Relaxed structures: Fd-3m TiW(100) [bcc (100)] on I-4 Ni3P(110)

4 cells of TiW(100) on 3 of Ni3P(110), with [01-1] along [1-13]; the film is strained by +2.1% and −1.4% in the plane and −0.4% along its normal. The learned potential PET-MAD placed the film on the substrate, for up to three pairs of terminations. DFT then relaxed up to 6 Å on each side of the interface, with the rest of the substrate held and the rest of the film rigid, and the same atoms of each slab alone.

The interface (72 Ni, 24 P, 32 Ti and 32 W atoms), relaxed in r2SCAN+rVV10:
160
Lattice="6.4754 6.2539 0 -6.4754 6.2539 0 0 0 38.4" pbc="T T F"
Ni -5.281 5.364 7.34
Ni -0.964 5.364 7.34
Ni 3.353 5.364 7.34
Ni 0.021 2.955 7.384
Ni -2.138 9.209 7.384
Ni 2.179 9.209 7.384
P -3.13 4.735 7.511
P 1.187 4.735 7.511
P -0.972 10.989 7.511
Ni -3.214 6.916 7.62
Ni 1.103 6.916 7.62
Ni 5.42 6.916 7.62
P 1.118 1.2 7.934
P -1.04 7.455 7.934
P 3.276 7.455 7.934
Ni -2.061 3.033 8.415
Ni 2.256 3.033 8.415
Ni 0.097 9.287 8.415
Ni -2.15 5.585 9.408
Ni 2.167 5.586 9.408
Ni 0.008 11.839 9.408
Ni -4.333 4.324 9.467
Ni -0.016 4.324 9.467
Ni 4.301 4.324 9.467
Ni -0.011 1.933 9.771
Ni -2.169 8.187 9.771
Ni 2.148 8.187 9.771
Ni -4.331 6.961 9.899
Ni -0.014 6.961 9.899
Ni 4.303 6.961 9.899
Ni -2.116 3.341 10.8
Ni 2.201 3.341 10.8
Ni 0.042 9.594 10.8
P -3.323 5.221 11.131
P 0.994 5.221 11.131
P 5.311 5.221 11.131
P 1.157 1.642 11.662
Ni -5.475 5.622 11.709
Ni -1.158 5.622 11.709
Ni 3.159 5.622 11.709
P -1.001 7.896 11.662
P 3.316 7.896 11.662
Ni -0.021 3.453 12.028
Ni -2.18 9.707 12.028
Ni 2.137 9.707 12.028
Ni -0.979 1.045 12.086
Ni -3.137 7.299 12.086
Ni 1.18 7.299 12.086
Ni -2.168 2.824 13.412
Ni 2.142 2.843 13.409
Ni -3.119 5.223 13.391
Ni 1.15 5.238 13.423
Ni -0.007 9.07 13.44
Ni -0.968 11.467 13.375
P -1 4.636 13.821
P 3.31 4.636 13.785
Ni -5.468 6.925 13.751
Ni -1.153 6.927 13.758
Ni 3.122 6.933 13.789
P 1.177 10.873 13.774
P 5.337 7.311 14.322
P -3.316 7.369 14.321
P 1.018 7.309 14.407
Ni 0.046 2.944 14.7
Ni 2.207 9.194 14.725
Ni -2.113 9.239 14.763
Ni -4.299 5.583 15.511
Ni 4.312 5.572 15.504
Ni -0.055 5.612 15.602
Ni -0.015 10.581 15.634
Ni -2.204 4.314 15.693
Ni 2.091 4.32 15.651
Ni -2.178 6.995 16.041
Ni 4.255 8.201 15.978
Ni 0.064 0.684 16.087
Ni -4.359 8.174 16.069
Ni 0.012 8.242 16.062
Ni 2.221 6.938 16.262
Ni 0 3.182 17.111
Ni 2.24 9.527 17.125
Ni -1.914 9.453 17.284
P 3.239 5.092 17.381
P 1.105 11.382 17.355
P -1.14 4.941 17.498
P -1.104 1.455 17.752
Ni 5.434 5.477 17.756
Ni -3.202 5.663 17.838
Ni 0.99 5.563 17.922
Ni -0.928 7.06 18.009
P -3.16 7.817 18.032
P 1.134 7.813 17.978
Ni 2.117 3.39 18.072
Ni -5.478 7.07 18.47
Ni -2.305 3.364 18.605
Ni 3.548 6.899 18.663
Ni 0.294 9.804 18.728
Ti -4.338 5.032 19.881
Ti 2.233 5.083 19.993
Ti -1.262 8.329 19.977
Ti -0.842 2.108 20.069
W -0.942 5.198 20.073
W 2.141 8.393 20.134
W 5.397 5.223 20.193
W -4.155 8.399 20.274
W -2.618 3.622 21.552
W -5.857 6.721 21.599
Ti -2.647 6.682 21.617
W 0.592 6.767 21.596
Ti 3.822 6.785 21.577
Ti 0.531 9.854 21.593
Ti 0.647 3.662 21.682
W -2.615 9.924 21.736
Ti -1.026 5.184 23.132
Ti 2.224 8.326 23.122
W -1.018 2.068 23.168
W -4.253 5.173 23.161
W 2.222 5.221 23.216
Ti -4.254 8.281 23.208
W -1.002 8.297 23.206
Ti -0.991 11.479 23.18
Ti -2.634 3.623 24.773
W 0.593 3.619 24.797
W -2.629 6.732 24.788
Ti 0.597 6.747 24.767
Ti -5.869 6.755 24.794
W 3.836 6.759 24.79
Ti -2.628 9.882 24.803
W 0.613 9.88 24.782
Ti -1.016 2.06 26.346
Ti -4.254 5.187 26.346
W -1.016 5.187 26.345
Ti 2.221 5.187 26.346
W -4.253 8.314 26.345
Ti -1.016 8.314 26.346
W 2.222 8.314 26.345
W -1.016 11.441 26.345
W -2.634 3.623 27.909
Ti 0.602 3.624 27.945
W -5.872 6.75 27.909
W 0.603 6.75 27.909
Ti -2.636 6.751 27.945
Ti 3.839 6.751 27.945
W -2.634 9.877 27.909
Ti 0.602 9.878 27.945
W -1.016 2.059 29.515
W -4.253 5.186 29.515
Ti -1.016 5.184 29.533
W 2.222 5.186 29.515
Ti -4.253 8.311 29.533
W -1.016 8.313 29.515
Ti 2.222 8.311 29.533
Ti -1.016 11.438 29.533
W 0.607 3.626 30.858
W -2.631 6.753 30.858
W 3.844 6.753 30.858
W 0.607 9.88 30.858
Ti -2.637 3.622 31.102
Ti -5.875 6.749 31.102
Ti 0.6 6.749 31.102
Ti -2.637 9.876 31.102

The strained slab of Fd-3m TiW(100) [bcc (100)] alone (32 Ti and 32 W atoms), relaxed in r2SCAN+rVV10:
64
Lattice="6.4754 6.2539 0 -6.4754 6.2539 0 0 0 25.6" pbc="T T F"
Ti -1.002 2.074 7.324
Ti -4.239 5.201 7.324
Ti 2.236 5.201 7.324
Ti -1.002 8.328 7.324
W -1.001 5.201 7.577
W -4.239 8.328 7.577
W 2.236 8.328 7.577
W -1.001 11.455 7.577
Ti 0.617 3.638 8.82
Ti -2.62 6.765 8.82
Ti 3.855 6.765 8.82
Ti 0.617 9.892 8.82
W -2.62 3.638 8.883
W -5.858 6.765 8.883
W 0.618 6.765 8.883
W -2.62 9.892 8.883
W -1.001 2.075 10.431
W -4.239 5.202 10.431
Ti -1.001 5.202 10.417
W 2.236 5.202 10.431
Ti -4.239 8.329 10.417
W -1.001 8.329 10.431
Ti 2.236 8.329 10.417
Ti -1.001 11.455 10.417
Ti -2.62 3.639 12.037
W 0.618 3.638 12.049
Ti -5.858 6.766 12.037
W -2.62 6.765 12.049
Ti 0.618 6.766 12.037
W 3.855 6.765 12.049
Ti -2.62 9.893 12.037
W 0.618 9.892 12.049
Ti -1.002 2.075 13.582
Ti -4.239 5.202 13.582
W -1.001 5.202 13.582
Ti 2.236 5.202 13.582
W -4.239 8.329 13.582
Ti -1.002 8.329 13.582
W 2.237 8.329 13.582
W -1.001 11.456 13.582
W -2.62 3.637 15.146
W -5.857 6.764 15.146
W 0.618 6.764 15.146
W -2.62 9.891 15.146
Ti 0.616 3.639 15.182
Ti -2.621 6.766 15.182
Ti 3.854 6.766 15.182
Ti 0.616 9.893 15.182
W -1.001 2.074 16.752
W -4.239 5.201 16.752
Ti -1.001 5.199 16.769
W 2.236 5.201 16.752
Ti -4.239 8.326 16.769
W -1.001 8.328 16.752
Ti 2.236 8.326 16.769
Ti -1.001 11.453 16.769
W 0.621 3.641 18.095
W -2.617 6.768 18.095
W 3.859 6.768 18.095
W 0.621 9.895 18.095
Ti -2.623 3.637 18.339
Ti -5.86 6.764 18.339
Ti 0.615 6.764 18.339
Ti -2.623 9.891 18.339
